Relaxed surfaces of LaYSn6 (Fm-3m)

Miller indices refer to the conventional cell with roughly a = 9.5 Å. A slab's termination, or an adsorbate's site, needn't be the most stable one. Unless it was free, the lattice is the bulk crystal's, which may come from another functional.

A (111) slab with F added as an adsorbate (FLa2Sn12Y2), relaxed in RPBE with the first 8 atoms held:
17
Lattice="6.8168 0 0 -3.4084 5.9035 0 0 0 23.9888" pbc="T T F"
Sn 1.767 1.02 6.548
Sn 5.05 1.02 6.548
Sn 3.408 3.863 6.548
La 0 3.936 6.711
Sn 0 1.968 9.353
Y 3.408 1.968 9.353
Sn -1.704 4.92 9.353
Sn 1.704 4.92 9.353
La 0.001 0.001 12.046
Sn 3.409 0.062 12.156
Sn 1.758 2.922 12.156
Sn 5.059 2.921 12.159
Sn 1.825 1.053 14.878
Sn 4.998 1.057 14.878
Sn 3.414 3.8 14.878
Y 0.006 3.939 14.921
F 0.006 3.939 16.91

A (111) slab with F added as an adsorbate (FLa2Sn12Y2), relaxed in RPBE with the first 8 atoms held:
17
Lattice="6.8168 0 0 -3.4084 5.9035 0 0 0 23.9888" pbc="T T F"
Sn 1.809 1.044 6.505
Sn 5.008 1.044 6.505
Sn 3.408 3.815 6.505
Y 0 3.936 6.868
La 0 0 9.353
Sn 3.408 0 9.353
Sn -1.704 2.952 9.353
Sn 1.704 2.952 9.353
Y 3.415 1.963 11.872
Sn 0.007 1.905 12.273
Sn -1.75 4.945 12.269
Sn 1.762 4.944 12.272
Sn 1.817 1.04 14.795
Sn 5.02 1.037 14.795
Sn 3.416 3.808 14.794
La 0.007 3.932 15.386
F 0.006 3.934 17.462

A (111) slab with NH3 added as an adsorbate (H3La2NSn12Y2), relaxed in RPBE with the first 8 atoms held:
20
Lattice="6.8168 0 0 -3.4084 5.9035 0 0 0 23.9888" pbc="T T F"
Sn 1.767 1.02 6.548
Sn 5.05 1.02 6.548
Sn 3.408 3.863 6.548
La 0 3.936 6.711
Sn 0 1.968 9.353
Y 3.408 1.968 9.353
Sn -1.704 4.92 9.353
Sn 1.704 4.92 9.353
La 0 0 12.049
Sn 3.409 0.089 12.121
Sn 1.781 2.907 12.121
Sn 5.035 2.907 12.121
Y 0 3.936 14.6
Sn 1.797 1.037 14.912
Sn 5.021 1.038 14.912
Sn 3.408 3.829 14.912
N 0 3.936 17.149
H 0.095 2.986 17.518
H -0.87 4.328 17.518
H 0.775 4.493 17.518

A (111) slab with NH3 added as an adsorbate (H3La2NSn12Y2), relaxed in RPBE with the first 8 atoms held:
20
Lattice="6.8168 0 0 -3.4084 5.9035 0 0 0 23.9888" pbc="T T F"
Sn 1.809 1.044 6.505
Sn 5.008 1.044 6.505
Sn 3.408 3.815 6.505
Y 0 3.936 6.868
La 0 0 9.353
Sn 3.408 0 9.353
Sn -1.704 2.952 9.353
Sn 1.704 2.952 9.353
Y 3.389 1.979 11.909
Sn -0.014 1.864 12.202
Sn -1.781 4.964 12.198
Sn 1.787 4.983 12.202
La 0.014 3.928 14.8
Sn 1.825 1.037 14.868
Sn 5.001 1.049 14.872
Sn 3.423 3.804 14.868
N -0.005 3.938 17.582
H -0.835 3.466 17.947
H -0.011 4.893 17.947
H 0.813 3.466 17.973
